Relaxed point defects in In2TeSe (R3m)

Each is one defect in a periodic cell, named by the atoms that it adds and removes. Nearby atoms may have rearranged, and its site needn't be the most stable one. Unless it was free, the lattice is the bulk crystal's, which may come from another functional.

One interstitial Te atom (In24Se12Te13, charge +4), relaxed in r2SCAN+rVV10:
49
Lattice="-8.3421 2.4082 -8.6495 -2.0855 -8.4286 -8.6495 -10.4276 1.2041 8.6495" pbc="T T T"
In -10.602 -6.1 -14.552
Te -8.319 -4.787 -13.397
Te -12.465 -4.815 -12.937
Te -6.343 -6.017 -11.485
Se -14.507 -3.526 -10.039
Se -10.405 -3.621 -9.871
Se -8.397 -0.009 -9.885
Se -4.275 -7.2 -9.673
Se -6.305 -3.718 -9.668
In -16.673 -4.764 -9.133
In -12.536 -4.813 -8.755
In -10.496 -1.212 -8.675
In -8.491 -4.755 -8.408
In -4.128 -4.792 -8.429
In -16.673 -4.688 -6.404
In -12.432 -4.874 -5.952
In -6.456 -1.317 -5.948
In -10.546 -1.214 -5.891
In -14.65 -1.025 -5.943
In -4.193 -4.794 -5.67
In -12.516 2.415 -5.654
In -8.406 -4.733 -5.644
Te -4.266 0.144 -4.823
Te -14.693 -3.614 -4.645
Te -16.727 0.082 -4.458
Te -8.416 -0.032 -4.445
Te -8.382 -7.187 -4.319
Te -10.571 -3.548 -4.333
Te -6.27 -3.523 -4.287
Te -2.1 -3.529 -4.309
Te -12.577 -0.055 -4.343
Se -10.544 -5.961 -1.352
Se -14.621 1.146 -1.358
Se -10.495 1.193 -1.272
Se -12.635 -2.432 -1.206
Se -8.415 -2.39 -1.212
Se -4.203 -2.327 -1.212
Se -6.233 1.261 -0.998
In -10.513 -3.611 -0.084
In -6.278 -3.599 -0.097
In -12.564 -0.006 -0.069
In -16.694 0.095 -0.121
In -18.713 3.568 -0.065
In -8.49 -0.018 -0.016
In -4.199 -0.088 0.231
In -10.5 -3.375 2.721
In -12.411 -0.022 2.729
In -8.337 0.119 2.797
Te -10.47 1.246 4.261

One interstitial Te atom (In24Se12Te13, charge -2), loosely relaxed in r2SCAN+rVV10:
49
Lattice="-8.3421 2.4082 -8.6495 -2.0855 -8.4286 -8.6495 -10.4276 1.2041 8.6495" pbc="T T T"
In -10.46 -6.055 -14.616
Te -12.593 -4.854 -13.216
Te -8.391 -4.772 -13.162
Se -10.451 -3.712 -10.11
Se -14.63 -3.624 -9.962
Se -6.24 -3.638 -9.911
Se -4.196 -7.27 -9.835
In -8.43 -4.955 -8.925
In -12.476 -4.771 -8.822
In -4.198 -4.852 -8.702
In -16.711 -4.727 -8.736
In -8.36 2.263 -8.745
In -9.221 -1.908 -8.236
Se -11.269 -0.404 -7.641
In -8.471 -4.704 -6.178
In -12.557 -4.757 -6.039
In -16.718 -4.703 -5.984
In -6.324 -1.18 -6.003
In -14.587 -1.113 -6.028
In -4.219 -4.804 -5.929
In -10.611 -0.997 -5.269
Te -6.41 -3.618 -4.62
Te -14.606 -3.535 -4.552
Te -16.745 0.02 -4.556
Te -4.195 0.102 -4.571
Te -8.45 -7.068 -4.516
Te -10.494 -3.654 -4.468
Te -2.155 -3.588 -4.444
Te -8.237 0.077 -4.335
Te -12.865 0.189 -4.172
Te -4.556 -2.252 -1.914
Se -6.292 1.108 -1.373
Se -18.537 1.24 -1.447
Se -10.496 -6.002 -1.251
Se -12.589 -2.403 -1.266
Se -10.446 1.177 -1.253
Se -8.505 -2.43 -1.244
Se -14.507 1.284 -1.214
In -6.24 -3.568 -0.181
In -10.531 -3.619 -0.055
In -4.216 -0.166 -0.101
In -16.596 0.032 -0.121
In -8.338 -0.022 -0.093
In -12.498 -0.007 -0.042
In -10.527 -3.565 2.704
In -12.556 0.01 2.723
In -4.346 0.015 2.684
In -8.368 0.051 2.695
Te -10.476 1.274 4.11

One interstitial Te atom (In24Se12Te13, charge -4), loosely relaxed in r2SCAN+rVV10:
49
Lattice="-8.3421 2.4082 -8.6495 -2.0855 -8.4286 -8.6495 -10.4276 1.2041 8.6495" pbc="T T T"
In -10.354 -6.037 -14.565
Te -8.24 -4.788 -13.233
Te -12.386 -4.829 -13.049
Se -14.52 -3.697 -10.006
Se -8.324 -7.099 -9.896
Se -3.931 -7.084 -9.852
Se -6.249 -3.678 -9.84
Se -8.125 -0.088 -9.775
Se -10.435 -3.592 -9.726
In -16.571 -4.902 -8.821
In -10.44 -1.108 -8.689
In -12.576 -4.805 -8.6
In -8.347 -4.802 -8.615
In -4.148 -4.788 -8.593
In -15.706 -1.725 -8.292
In -16.498 -4.633 -6.055
In -13.949 -1.536 -5.912
In -6.095 -1.275 -5.908
In -10.448 -1.117 -5.905
In -12.614 -4.826 -5.809
In -8.271 -4.794 -5.849
In -4.044 -4.841 -5.826
Te -1.823 -3.653 -4.607
Te -4.092 0.113 -4.579
Te -8.287 -7.267 -4.545
Te -10.438 -3.593 -4.509
Te -16.382 -0.19 -4.505
Te -8.2 -0.043 -4.523
Te -6.157 -3.631 -4.37
Te -12.268 0.167 -4.228
Te -14.634 -3.844 -4.12
Te -3.436 -2.055 -1.935
Se -8.711 -2.342 -1.586
Se -10.383 -6.091 -1.25
Se -12.669 -2.283 -1.252
Se -14.49 1.083 -1.295
Se -10.271 1.254 -1.151
In -10.559 -3.583 -0.208
In -4.093 0.018 -0.188
In -8.106 -0.273 -0.036
In -16.507 -0.084 -0.015
In -12.343 0.069 -0.034
In -18.699 3.554 -0.028
Se -5.926 -1.848 0.796
In -10.091 -3.635 2.531
In -4.072 -0.028 2.627
In -8.303 -0.183 2.727
In -12.387 0.045 2.753
Te -10.309 1.135 4.272

One interstitial Te atom (In24Se12Te13, charge +1, atomic moments summing to 0.6 μB), loosely relaxed in r2SCAN+rVV10:
49
Lattice="-8.3421 2.4082 -8.6495 -2.0855 -8.4286 -8.6495 -10.4276 1.2041 8.6495" pbc="T T T"
In -10.423 -6.03 -14.66
Te -8.435 -4.868 -13.11
Te -12.472 -4.982 -13.028
Se -6.592 -3.698 -10.498
Se -8.473 0.116 -9.948
Se -4.223 -7.198 -9.821
Se -10.435 -3.612 -9.814
Se -14.548 -3.603 -9.712
In -8.272 -4.787 -8.706
In -10.443 -1.183 -8.679
In -12.462 -4.863 -8.6
In -16.668 -4.814 -8.638
In -14.575 -1.175 -8.572
Te -4.877 -3.051 -7.245
In -16.731 -4.813 -5.86
In -8.214 -4.777 -5.873
In -10.459 -1.239 -5.916
In -12.437 -4.87 -5.838
In -14.533 -1.157 -5.815
In -4.189 -4.745 -5.084
In -6.081 -1.482 -5.105
Te -14.567 -3.619 -4.465
Te -16.67 0.034 -4.463
Te -8.329 -0.009 -4.54
Te -8.335 -7.196 -4.398
Te -10.369 -3.61 -4.447
Te -12.451 0.012 -4.372
Te -3.982 0.081 -4.281
Te -1.911 -3.503 -4.152
Te -6.499 -3.85 -3.756
Se -12.322 -2.281 -1.355
Se -14.383 1.328 -1.329
Se -10.379 -5.967 -1.21
Se -4.202 -2.37 -1.173
Se -10.359 1.221 -1.217
Se -6.281 1.19 -1.184
In -14.693 -3.386 -1.022
Se -8.354 -2.377 -1.043
In -16.651 -0.036 -0.616
In -12.482 -7.161 -0.094
In -12.453 0.046 0.019
In -4.231 0.021 0.046
In -10.454 -3.607 0.06
In -8.35 0.055 0.066
In -10.483 -3.616 2.839
In -12.419 -0.007 2.813
In -4.207 -0.005 2.812
In -8.346 0.078 2.822
Te -10.382 1.235 4.348

One interstitial Te atom (In24Se12Te13, charge +3, atomic moments summing to 0.6 μB), relaxed in r2SCAN+rVV10:
49
Lattice="-8.3421 2.4082 -8.6495 -2.0855 -8.4286 -8.6495 -10.4276 1.2041 8.6495" pbc="T T T"
In -10.567 -6.112 -14.548
Te -8.44 -4.638 -13.44
Te -12.471 -4.831 -12.944
Te -6.378 -5.993 -11.435
Se -14.523 -3.543 -10.012
Se -10.395 -3.64 -9.854
Se -8.355 -0.06 -9.909
Se -4.126 -7.307 -9.675
Se -6.267 -3.758 -9.622
In -16.698 -4.759 -9.082
In -12.537 -4.815 -8.737
In -10.444 -1.224 -8.665
In -4.069 -4.895 -8.463
In -8.473 -4.779 -8.398
In -16.815 -4.616 -6.358
In -12.479 -4.839 -5.933
In -6.457 -1.306 -5.91
In -10.512 -1.187 -5.877
In -14.671 -1.03 -5.938
In -4.171 -4.823 -5.704
In -12.52 2.428 -5.673
In -8.411 -4.748 -5.636
Te -4.308 0.202 -4.78
Te -14.755 -3.601 -4.649
Te -16.778 0.075 -4.496
Te -12.585 -0.044 -4.363
Te -8.404 -0.026 -4.385
Te -8.394 -7.205 -4.317
Te -6.251 -3.556 -4.306
Te -10.571 -3.544 -4.339
Te -2.124 -3.475 -4.35
Se -10.551 -5.969 -1.348
Se -12.665 -2.414 -1.265
Se -8.364 -2.381 -1.253
Se -14.637 1.157 -1.348
Se -10.487 1.193 -1.261
Se -4.166 -2.359 -1.194
Se -6.178 1.23 -0.965
In -10.513 -3.567 -0.166
In -6.263 -3.603 -0.086
In -12.578 -0.009 -0.084
In -16.682 0.07 -0.08
In -8.471 -0.032 -0.019
In -18.676 3.498 -0.01
In -4.091 -0.095 0.219
In -10.562 -3.31 2.605
In -12.463 0.043 2.714
In -8.354 0.118 2.791
Te -10.482 1.258 4.249

One interstitial Te atom (In24Se12Te13, charge -1, atomic moments summing to 0.6 μB), loosely relaxed in r2SCAN+rVV10:
49
Lattice="-8.3421 2.4082 -8.6495 -2.0855 -8.4286 -8.6495 -10.4276 1.2041 8.6495" pbc="T T T"
In -10.447 -6.051 -14.594
Te -12.574 -4.838 -13.205
Te -8.362 -4.776 -13.173
Se -10.456 -3.791 -10.201
Se -14.637 -3.616 -9.968
Se -6.237 -3.621 -9.931
Se -4.204 -7.255 -9.846
In -8.394 -4.863 -8.858
In -12.505 -4.765 -8.81
In -16.718 -4.737 -8.752
In -9.433 -1.792 -8.702
In -8.372 2.317 -8.727
Se -11.296 -0.568 -7.534
In -8.445 -4.737 -6.093
In -16.696 -4.7 -6.005
In -12.521 -4.742 -6.022
In -6.312 -1.171 -5.953
In -14.589 -1.12 -6.022
In -4.212 -4.799 -5.937
In -10.565 -1.063 -5.156
Te -6.379 -3.616 -4.584
Te -14.595 -3.543 -4.557
Te -4.181 0.104 -4.593
Te -8.428 -7.115 -4.544
Te -2.139 -3.583 -4.47
Te -16.739 0.02 -4.55
Te -10.463 -3.707 -4.394
Te -8.22 0.091 -4.295
Te -12.844 0.158 -4.151
Te -4.532 -2.231 -1.851
Se -18.537 1.282 -1.493
Se -10.505 -6.012 -1.26
Se -12.587 -2.409 -1.282
Se -8.51 -2.41 -1.258
Se -10.465 1.203 -1.275
Se -6.284 1.188 -1.282
Se -14.576 1.252 -1.201
In -6.275 -3.562 -0.175
In -14.62 -3.639 -0.06
In -10.529 -3.617 -0.064
In -4.217 -0.127 -0.074
In -16.643 0.005 -0.086
In -12.511 -0.01 -0.072
In -8.366 -0.002 -0.099
In -10.508 -3.571 2.694
In -12.537 0.012 2.693
In -8.387 0.034 2.682
In -4.29 -0.033 2.711
Te -10.475 1.275 4.104

One interstitial Se atom (In24Se13Te12, charge +2), relaxed in r2SCAN+rVV10:
49
Lattice="-8.3421 2.4082 -8.6495 -2.0855 -8.4286 -8.6495 -10.4276 1.2041 8.6495" pbc="T T T"
In -10.361 -5.985 -14.663
Te -12.504 -4.859 -13.226
Te -8.406 -4.843 -13.065
Se -6.494 -3.751 -10.356
Se -4.202 -7.19 -9.755
Se -14.56 -3.628 -9.761
Se -10.438 -3.645 -9.837
Se -8.308 -0.023 -9.777
In -8.332 -4.831 -8.672
In -10.463 -1.247 -8.661
In -12.485 -4.881 -8.614
In -16.683 -4.772 -8.628
In -14.554 -1.195 -8.602
Se -4.858 -2.822 -7.215
In -16.712 -4.772 -5.852
In -8.288 -4.798 -5.851
In -10.486 -1.24 -5.904
In -12.479 -4.877 -5.84
In -14.525 -1.173 -5.836
In -4.267 -4.591 -5.145
In -6.109 -1.402 -5.144
Te -8.369 0.039 -4.552
Te -16.666 0.015 -4.472
Te -8.345 -7.219 -4.404
Te -14.569 -3.608 -4.447
Te -10.418 -3.61 -4.435
Te -12.463 0.027 -4.366
Te -1.92 -3.502 -4.265
Te -3.981 0.095 -4.3
Te -6.542 -3.779 -3.818
Se -10.359 -5.972 -1.281
Se -12.396 -2.324 -1.279
Se -10.381 1.221 -1.269
Se -4.163 -2.405 -1.229
Se -6.29 1.192 -1.212
Se -14.458 1.271 -1.246
Se -8.331 -2.379 -1.089
In -14.68 -3.411 -0.619
In -16.54 -0.175 -0.636
In -12.411 -7.168 -0.094
In -10.411 -3.629 0.021
In -12.419 0.034 0.022
In -4.249 -0.029 0.001
In -8.369 0.052 0.036
In -10.438 -3.645 2.798
In -12.401 0.048 2.796
In -4.256 -0.033 2.757
In -8.365 0.06 2.807
Te -10.378 1.227 4.368

One interstitial Se atom (In24Se13Te12, charge -2), loosely relaxed in r2SCAN+rVV10:
49
Lattice="-8.3421 2.4082 -8.6495 -2.0855 -8.4286 -8.6495 -10.4276 1.2041 8.6495" pbc="T T T"
In -10.53 -6.189 -14.395
Te -8.409 -4.827 -13.094
Te -12.485 -4.75 -12.995
Se -6.731 -3.367 -10.274
Se -4.238 -7.333 -10.022
Se -14.683 -3.599 -9.778
Se -10.564 -3.569 -9.764
Se -8.47 0.101 -9.837
In -16.754 -4.805 -8.583
In -12.603 -4.794 -8.582
In -8.364 -4.703 -8.601
In -6.451 -1.242 -8.631
In -10.474 -1.142 -8.613
In -2.225 -8.324 -8.516
Se -5.063 -4.222 -7.206
In -2.919 -5.533 -6.523
In -16.74 -4.829 -5.819
In -12.518 -4.838 -5.81
In -8.171 -4.656 -5.798
In -6.289 -1.456 -5.837
In -10.405 -1.192 -5.821
In -14.569 -1.121 -5.831
Te -4.231 -0.05 -4.481
Te -8.329 -7.13 -4.44
Te -14.637 -3.574 -4.404
Te -10.453 -3.617 -4.403
Te -12.478 0.102 -4.436
Te -2.147 -3.685 -4.307
Te -8.31 -0.128 -4.295
Te -16.532 0.15 -4.283
Te -6.267 -3.605 -4.097
Se -12.394 -2.306 -1.365
Se -8.471 -2.422 -1.05
Se -4.264 -2.368 -1.109
Se -14.694 1.199 -1.072
Se -10.505 1.236 -1.122
Se -6.331 1.265 -1.128
Se -10.514 -5.988 -1.048
In -14.827 -3.449 -0.969
In -6.355 -3.582 0.037
In -8.411 0.004 0.036
In -4.208 0.091 0.021
In -12.583 -0.045 0.055
In -10.658 -3.631 0.238
In -12.556 -0.155 2.835
In -8.324 0.077 2.802
In -4.09 0.154 2.799
In -10.318 -3.452 3.001
Te -10.474 1.174 4.243

One interstitial Se atom (In24Se13Te12, charge -4), loosely relaxed in r2SCAN+rVV10:
49
Lattice="-8.3421 2.4082 -8.6495 -2.0855 -8.4286 -8.6495 -10.4276 1.2041 8.6495" pbc="T T T"
In -10.449 -6.043 -14.551
Te -12.6 -4.852 -13.152
Te -8.285 -4.829 -13.179
Se -10.05 -3.63 -10.26
Se -15.178 -3.274 -10.318
Se -8.135 0.019 -10.011
Se -4.292 -7.337 -9.788
Se -6.162 -3.629 -9.833
In -12.533 -4.062 -8.995
In -8.371 -5.054 -8.887
In -16.765 -4.647 -8.809
In -4.184 -4.891 -8.661
In -8.447 2.255 -8.675
In -9.163 -1.977 -8.215
Se -11.423 -0.772 -7.624
In -11.891 -5.132 -6.318
In -8.556 -4.607 -6.154
In -14.443 -1.186 -6.218
In -16.605 -4.737 -6.062
In -6.328 -1.157 -6.022
In -4.179 -4.814 -5.896
In -10.633 -1.145 -5.236
Te -14.268 -3.699 -4.957
Te -6.362 -3.585 -4.657
Te -8.448 -7.1 -4.584
Te -16.631 -0.127 -4.561
Te -4.194 0.106 -4.57
Te -2.156 -3.574 -4.389
Te -8.281 0.052 -4.354
Te -10.406 -3.669 -4.187
Te -12.867 0.133 -4.188
Se -4.663 -2.261 -1.786
Se -6.366 0.985 -1.258
Se -10.668 -5.976 -1.172
Se -12.619 -2.372 -1.197
Se -8.707 -2.239 -1.223
Se -14.484 1.322 -1.245
Se -10.518 1.355 -1.222
In -6.477 -3.434 -0.346
In -4.275 -0.352 -0.083
In -16.528 0.065 -0.121
In -10.59 -3.585 0.014
In -12.458 0.092 -0.02
In -8.558 0.139 0.026
In -4.325 -0.045 2.701
In -10.51 -3.568 2.784
In -12.501 0.036 2.766
In -8.445 -0.021 2.797
Te -10.485 1.163 4.32

One interstitial Se atom (In24Se13Te12, charge -1, atomic moments summing to 0.5 μB), relaxed in r2SCAN+rVV10:
49
Lattice="-8.3421 2.4082 -8.6495 -2.0855 -8.4286 -8.6495 -10.4276 1.2041 8.6495" pbc="T T T"
In -10.509 -6.116 -14.43
Te -8.417 -4.829 -13.049
Te -12.53 -4.875 -12.882
Se -6.72 -3.36 -10.296
Se -4.221 -7.371 -10.029
Se -14.686 -3.61 -9.778
Se -8.444 0.078 -9.781
Se -10.548 -3.574 -9.746
In -2.203 -8.365 -8.559
In -16.758 -4.81 -8.586
In -12.6 -4.789 -8.57
In -8.327 -4.708 -8.607
In -6.399 -1.282 -8.608
In -10.495 -1.153 -8.591
Se -5.028 -4.216 -7.382
In -3.211 -5.369 -6.062
In -16.761 -4.832 -5.816
In -12.49 -4.828 -5.796
In -8.176 -4.685 -5.799
In -6.3 -1.45 -5.811
In -10.436 -1.187 -5.807
In -14.583 -1.131 -5.848
Te -4.239 -0.042 -4.469
Te -8.354 -7.157 -4.433
Te -14.64 -3.582 -4.404
Te -10.421 -3.61 -4.389
Te -16.621 0.108 -4.392
Te -12.522 0.078 -4.406
Te -8.324 -0.076 -4.34
Te -2.071 -3.575 -4.184
Te -6.219 -3.652 -4.146
Se -12.355 -2.306 -1.379
Se -10.512 -5.978 -1.069
In -14.777 -3.485 -1.144
Se -8.422 -2.39 -1.086
Se -4.255 -2.367 -1.126
Se -14.688 1.191 -1.077
Se -10.515 1.244 -1.12
Se -6.3 1.269 -1.141
In -6.324 -3.595 0.022
In -12.582 -0.052 0.049
In -8.396 0.051 0.018
In -4.198 0.083 0.019
In -10.541 -3.58 0.141
In -12.543 -0.092 2.836
In -8.345 0.084 2.777
In -4.136 0.107 2.804
In -10.424 -3.532 2.936
Te -10.455 1.19 4.262

One interstitial Se atom (In24Se13Te12, charge -3, atomic moments summing to 0.6 μB), loosely relaxed in r2SCAN+rVV10:
49
Lattice="-8.3421 2.4082 -8.6495 -2.0855 -8.4286 -8.6495 -10.4276 1.2041 8.6495" pbc="T T T"
In -10.443 -6.013 -14.622
Te -12.591 -4.834 -13.22
Te -8.361 -4.774 -13.148
Se -10.305 -3.739 -10.136
Se -8.213 0.015 -10.014
Se -4.239 -7.306 -9.86
Se -14.608 -3.579 -9.937
Se -6.231 -3.639 -9.934
In -8.336 -5.07 -8.94
In -12.401 -4.68 -8.845
In -4.237 -4.887 -8.729
In -16.677 -4.715 -8.706
In -9.209 -1.977 -8.194
Se -11.511 -0.881 -7.61
In -8.47 -4.547 -6.221
In -12.46 -4.705 -6.056
In -14.558 -0.992 -6.106
In -4.194 -4.793 -5.952
In -16.688 -4.733 -5.953
In -6.288 -1.133 -6.008
In -10.681 -1.09 -5.224
Te -14.558 -3.455 -4.65
Te -8.399 -7.03 -4.633
Te -6.363 -3.587 -4.626
Te -16.73 0.065 -4.504
Te -4.187 0.104 -4.483
Te -2.164 -3.562 -4.417
Te -8.303 0.07 -4.4
Te -10.461 -3.698 -4.331
Te -12.85 0.239 -4.136
Se -4.6 -2.252 -1.807
Se -6.306 0.992 -1.387
Se -8.578 -2.404 -1.299
Se -10.479 -5.989 -1.208
Se -12.592 -2.406 -1.228
Se -10.471 1.224 -1.234
Se -14.522 1.325 -1.227
In -6.285 -3.481 -0.271
In -4.23 -0.301 -0.154
In -0.037 -0.109 -0.107
In -16.611 0.037 -0.145
In -8.402 -0.032 -0.104
In -10.534 -3.605 -0.012
In -12.521 0.024 -0.041
In -4.304 -0.017 2.635
In -12.579 0.032 2.733
In -8.368 0.059 2.682
In -10.502 -3.533 2.76
Te -10.479 1.297 4.086

In in place of one Te atom (In25Se12Te11, charge +1), relaxed in r2SCAN+rVV10:
48
Lattice="-8.3421 2.4082 -8.6495 -2.0855 -8.4286 -8.6495 -10.4276 1.2041 8.6495" pbc="T T T"
In -9.93 -5.721 -14.781
Te -12.212 -4.82 -13.171
In -8.747 -5.222 -11.69
Se -4.21 -7.229 -9.931
Se -14.54 -3.602 -9.872
Se -8.334 -0.04 -9.935
Se -6.381 -3.703 -9.8
Se -10.376 -3.628 -9.61
In -16.728 -4.801 -8.87
In -4.212 -4.865 -8.674
In -6.295 -1.24 -8.685
In -12.555 -4.869 -8.584
In -10.387 -1.103 -8.588
In -8.309 -4.785 -8.273
In -17.025 -4.664 -6.088
In -18.803 -1.612 -6.064
In -4.218 -4.803 -5.891
In -6.248 -1.257 -5.9
In -14.577 -1.183 -5.882
In -12.576 -4.809 -5.803
In -10.349 -1.035 -5.797
In -12.353 2.387 -5.79
In -8.357 -4.81 -5.533
Te -1.988 -3.739 -4.554
Te -4.215 0.137 -4.555
Te -14.837 -3.642 -4.537
Te -16.841 -0.243 -4.484
Te -8.155 0.287 -4.519
Te -8.292 -7.35 -4.368
Te -10.51 -3.483 -4.361
Te -6.182 -3.567 -4.287
Te -12.523 -0.011 -4.344
Se -10.399 -6.007 -1.522
Se -8.319 -2.371 -1.256
Se -12.594 -2.414 -1.225
Se -4.123 -2.393 -1.21
Se -14.632 1.134 -1.239
Se -10.424 1.189 -1.187
Se -6.261 1.209 -0.849
In -12.446 -7.198 -0.236
In -10.43 -3.671 -0.205
In -6.23 -3.589 -0.024
In -12.534 -0.018 -0.018
In -8.439 -0.073 0.107
In -4.04 -0.058 0.082
In -12.474 0.011 2.768
In -8.387 -0.114 2.886
Te -10.442 1.199 4.294

In in place of one Te atom (In25Se12Te11, charge +3), relaxed in r2SCAN+rVV10:
48
Lattice="-8.3421 2.4082 -8.6495 -2.0855 -8.4286 -8.6495 -10.4276 1.2041 8.6495" pbc="T T T"
In -10.198 -5.844 -14.683
Te -12.357 -4.808 -13.14
In -8.405 -4.855 -11.765
Se -4.166 -7.22 -9.889
Se -14.566 -3.593 -9.883
Se -8.326 0.006 -9.887
Se -6.387 -3.689 -9.796
Se -8.344 -7.098 -9.722
Se -10.318 -3.653 -9.724
In -16.713 -4.804 -8.863
In -12.533 -4.858 -8.668
In -10.408 -1.145 -8.648
In -8.331 -4.804 -8.285
In -16.871 -4.714 -6.037
In -18.807 -1.579 -6.009
In -12.555 -4.807 -5.867
In -4.226 -4.786 -5.879
In -14.592 -1.199 -5.878
In -6.246 -1.246 -5.89
In -10.401 -1.122 -5.838
In -8.358 -4.816 -5.537
Te -2.009 -3.73 -4.527
Te -14.755 -3.64 -4.488
Te -16.828 -0.173 -4.515
Te -4.2 0.1 -4.524
Te -8.237 0.174 -4.506
Te -8.338 -7.337 -4.352
Te -10.527 -3.527 -4.367
Te -12.529 0.009 -4.407
Te -6.199 -3.56 -4.293
Se -10.402 -6.011 -1.448
Se -12.552 -2.408 -1.239
Se -8.33 -2.388 -1.243
Se -4.149 -2.388 -1.219
Se -14.609 1.166 -1.243
Se -10.433 1.194 -1.235
In -12.431 -7.179 -0.213
In -10.43 -3.654 -0.186
In -14.605 -3.633 -0.026
In -6.235 -3.592 -0.017
In -16.696 -0.006 -0.036
In -12.517 -0.014 -0.032
In -8.386 -0.009 -0.014
In -4.12 -0.009 -0.001
In -8.35 -0.067 2.79
In -12.476 -0.01 2.755
In -4.116 0.005 2.805
Te -10.419 1.201 4.212

In in place of one Te atom (In25Se12Te11, charge -1), relaxed in r2SCAN+rVV10:
48
Lattice="-8.3421 2.4082 -8.6495 -2.0855 -8.4286 -8.6495 -10.4276 1.2041 8.6495" pbc="T T T"
In -10.258 -5.486 -14.517
Te -12.605 -4.765 -13.03
In -8.363 -5.219 -12.016
Se -4.236 -7.207 -9.91
Se -14.531 -3.601 -9.882
Se -8.362 -0.014 -9.928
Se -10.359 -3.661 -9.788
Se -6.33 -3.692 -9.799
In -12.509 -4.86 -8.661
In -16.679 -4.832 -8.693
In -14.581 -1.212 -8.66
In -10.394 -1.183 -8.674
In -4.186 -4.868 -8.624
In -8.341 -4.822 -8.415
In -18.725 -1.959 -5.97
In -12.426 -4.844 -5.876
In -16.834 -4.348 -5.919
In -14.56 -1.205 -5.863
In -10.358 -1.095 -5.879
In -6.273 -1.093 -5.948
In -4.189 -4.779 -5.834
In -8.293 -4.807 -5.655
Te -4.228 0.249 -4.583
Te -8.273 0.311 -4.567
Te -1.942 -3.766 -4.531
Te -14.506 -3.635 -4.47
Te -16.803 -0.263 -4.457
Te -8.398 -7.325 -4.421
Te -10.409 -3.51 -4.392
Te -6.198 -3.446 -4.381
Te -12.491 0.011 -4.412
Se -10.429 -6.08 -1.36
Se -14.609 1.15 -1.258
Se -12.555 -2.435 -1.172
Se -8.337 -2.437 -1.236
Se -4.148 -2.413 -1.229
Se -10.452 1.143 -1.168
Se -6.32 1.17 -0.957
In -10.427 -3.723 -0.051
In -16.715 -0.003 -0.078
In -12.517 -7.212 -0.011
In -12.574 -0.036 0.023
In -4.105 -0.046 0.015
In -8.446 -0.124 0.094
In -12.53 -0.017 2.814
In -4.158 -0.004 2.781
In -8.448 -0.186 2.876
Te -10.456 1.194 4.269

In in place of one Te atom (In25Se12Te11, charge -3), loosely relaxed in r2SCAN+rVV10:
48
Lattice="-8.3421 2.4082 -8.6495 -2.0855 -8.4286 -8.6495 -10.4276 1.2041 8.6495" pbc="T T T"
In -10.387 -6.012 -17.2
In -9.93 -5.764 -14.391
Te -12.477 -4.874 -13.097
In -8.296 -4.815 -12.183
Se -4.189 -7.207 -9.855
Se -14.55 -3.595 -9.891
Se -8.33 -0.027 -9.89
Se -6.268 -3.653 -9.786
Se -10.419 -3.627 -9.84
In -12.534 -4.833 -8.672
In -10.399 -1.181 -8.676
In -16.694 -4.808 -8.597
In -8.359 -4.824 -8.583
In -12.527 -4.824 -5.89
In -14.649 -1.247 -5.882
In -10.383 -1.198 -5.896
In -6.25 -1.169 -5.851
In -4.082 -4.861 -5.822
In -8.337 -4.81 -5.812
In -17.172 -4.599 -5.811
In -18.772 -1.71 -5.736
Te -8.369 -7.257 -4.461
Te -14.672 -3.689 -4.543
Te -12.525 -0.034 -4.488
Te -8.358 0.039 -4.474
Te -4.16 0.036 -4.463
Te -10.447 -3.611 -4.424
Te -6.219 -3.618 -4.447
Te -2.032 -3.614 -4.407
Te -16.712 -0.041 -4.444
Se -12.567 -2.405 -1.25
Se -8.294 -2.431 -1.285
Se -10.44 -5.966 -1.228
Se -4.161 -2.396 -1.198
Se -14.619 1.164 -1.246
Se -10.464 1.16 -1.186
Se -6.292 1.195 -1.131
In -14.555 -3.634 0.033
In -6.257 -3.623 -0.019
In -8.386 -0.098 -0.007
In -16.679 0.011 0.002
In -12.579 -0.045 -0.008
In -4.141 0.002 0.003
In -10.429 -3.562 0.107
In -8.382 -0.084 2.772
In -12.555 -0.043 2.777
In -4.128 0.007 2.778
Te -10.444 1.189 4.192

In in place of one Te atom (In25Se12Te11, charge +2, atomic moments summing to 0.6 μB), relaxed in r2SCAN+rVV10:
48
Lattice="-8.3421 2.4082 -8.6495 -2.0855 -8.4286 -8.6495 -10.4276 1.2041 8.6495" pbc="T T T"
In -9.985 -5.742 -14.687
Te -12.285 -4.832 -13.165
In -8.396 -4.867 -11.715
Se -4.179 -7.213 -9.906
Se -14.553 -3.594 -9.901
Se -8.327 -0.009 -9.919
Se -6.373 -3.681 -9.742
Se -10.352 -3.637 -9.676
In -16.724 -4.796 -8.904
In -4.17 -4.851 -8.657
In -6.282 -1.194 -8.67
In -12.55 -4.863 -8.642
In -10.394 -1.12 -8.629
In -8.344 -4.806 -8.27
In -16.933 -4.733 -6.094
In -18.846 -1.6 -6.074
In -4.224 -4.804 -5.869
In -14.592 -1.197 -5.904
In -6.261 -1.242 -5.881
In -12.572 -4.808 -5.848
In -10.361 -1.066 -5.826
In -8.374 -4.824 -5.528
Te -2.001 -3.736 -4.534
Te -14.809 -3.647 -4.528
Te -16.859 -0.231 -4.534
Te -4.207 0.111 -4.528
Te -8.202 0.241 -4.5
Te -8.331 -7.354 -4.366
Te -10.53 -3.499 -4.375
Te -12.536 0 -4.405
Te -6.204 -3.568 -4.297
Se -10.422 -6.013 -1.486
Se -8.324 -2.373 -1.277
Se -12.581 -2.401 -1.248
Se -4.134 -2.38 -1.225
Se -14.619 1.148 -1.249
Se -10.44 1.189 -1.217
Se -6.268 1.292 -1.009
In -12.449 -7.195 -0.183
In -10.433 -3.652 -0.225
In -6.234 -3.585 -0.046
In -12.53 -0.017 -0.025
In -8.403 -0.032 0.017
In -4.097 -0.01 0.018
In -8.372 -0.104 2.814
In -12.481 -0.007 2.762
In -4.071 0.002 2.812
Te -10.426 1.198 4.235
